Relaxed crystal structures

In3Sn (Pm-3m), relaxed in r2SCAN+rVV10:
{"group": "Pm-3m", "cell": {"a": 4.701}, "sites": [["Sn", "1a", 0, 0, 0], ["In", "3c", 0, 0.5, 0.5]]}

In3Sn (Pm-3m), relaxed in PBEsol:
{"group": "Pm-3m", "cell": {"a": 4.691}, "sites": [["Sn", "1a", 0, 0, 0], ["In", "3c", 0, 0.5, 0.5]]}

Au3Sn (Pmmn), relaxed in r2SCAN+rVV10:
{"group": "Pmmn", "origin": 2, "cell": {"a": 5.127, "b": 5.813, "c": 5.035}, "sites": [["Sn", "2a", 0.25, 0.25, 0.1619], ["Au", "2b", 0.25, 0.75, 0.1584], ["Au", "4e", 0.25, -0.0026, 0.6573]]}

Cu3Sn (Pm-3m), relaxed in r2SCAN+rVV10:
{"group": "Pm-3m", "cell": {"a": 3.811}, "sites": [["Sn", "1a", 0, 0, 0], ["Cu", "3c", 0, 0.5, 0.5]]}

Ag3Sn (Pm-3m), relaxed in r2SCAN+rVV10:
{"group": "Pm-3m", "cell": {"a": 4.198}, "sites": [["Sn", "1a", 0, 0, 0], ["Ag", "3c", 0, 0.5, 0.5]]}

Au3Sn (Pm-3m), relaxed in r2SCAN+rVV10:
{"group": "Pm-3m", "cell": {"a": 4.212}, "sites": [["Sn", "1a", 0, 0, 0], ["Au", "3c", 0, 0.5, 0.5]]}

Cd3Sn (Pm-3m), relaxed in r2SCAN+rVV10:
{"group": "Pm-3m", "cell": {"a": 4.505}, "sites": [["Sn", "1a", 0, 0, 0], ["Cd", "3c", 0, 0.5, 0.5]]}

Hg3Sn (Pm-3m), relaxed in r2SCAN+rVV10:
{"group": "Pm-3m", "cell": {"a": 4.593}, "sites": [["Sn", "1a", 0, 0, 0], ["Hg", "3c", 0, 0.5, 0.5]]}

Cd3Sn (P63/mmc), relaxed in r2SCAN+rVV10:
{"group": "P6_3/mmc", "cell": {"a": 6.262, "c": 5.445}, "sites": [["Cd", "6h", 0.8354, 0.6708, 0.25], ["Sn", "2c", "1/3", "2/3", 0.25]]}

Cd3Sn (I4/mmm), relaxed in r2SCAN+rVV10:
{"group": "I4/mmm", "cell": {"a": 4.496, "c": 9.015}, "sites": [["Sn", "2a", 0, 0, 0], ["Cd", "2b", 0, 0, 0.5], ["Cd", "4d", 0, 0.5, 0.25]]}

Cd3Sn (R-3m), relaxed in r2SCAN:
{"group": "R-3m", "cell": {"a": 3.271, "c": 30.294}, "sites": [["Sn", "3a", 0, 0, 0], ["Cd", "3b", 0, 0, 0.5], ["Cd", "6c", 0, 0, 0.2461]]}

Ag3Sn (I4/mmm), relaxed in r2SCAN+rVV10:
{"group": "I4/mmm", "cell": {"a": 4.208, "c": 8.35}, "sites": [["Sn", "2a", 0, 0, 0], ["Ag", "2b", 0, 0, 0.5], ["Ag", "4d", 0, 0.5, 0.25]]}

Ag3Sn (Pmmn), relaxed in r2SCAN+rVV10:
{"group": "Pmmn", "origin": 2, "cell": {"a": 4.781, "b": 5.991, "c": 5.153}, "sites": [["Ag", "2a", 0.25, 0.25, 0.1737], ["Ag", "4e", 0.25, 0.0005, 0.6635], ["Sn", "2b", 0.25, 0.75, 0.1693]]}

Ag3Sn (P63/mmc), relaxed in r2SCAN+rVV10:
{"group": "P6_3/mmc", "cell": {"a": 5.991, "c": 4.753}, "sites": [["Ag", "6h", 0.8367, 0.6734, 0.25], ["Sn", "2c", "1/3", "2/3", 0.25]]}
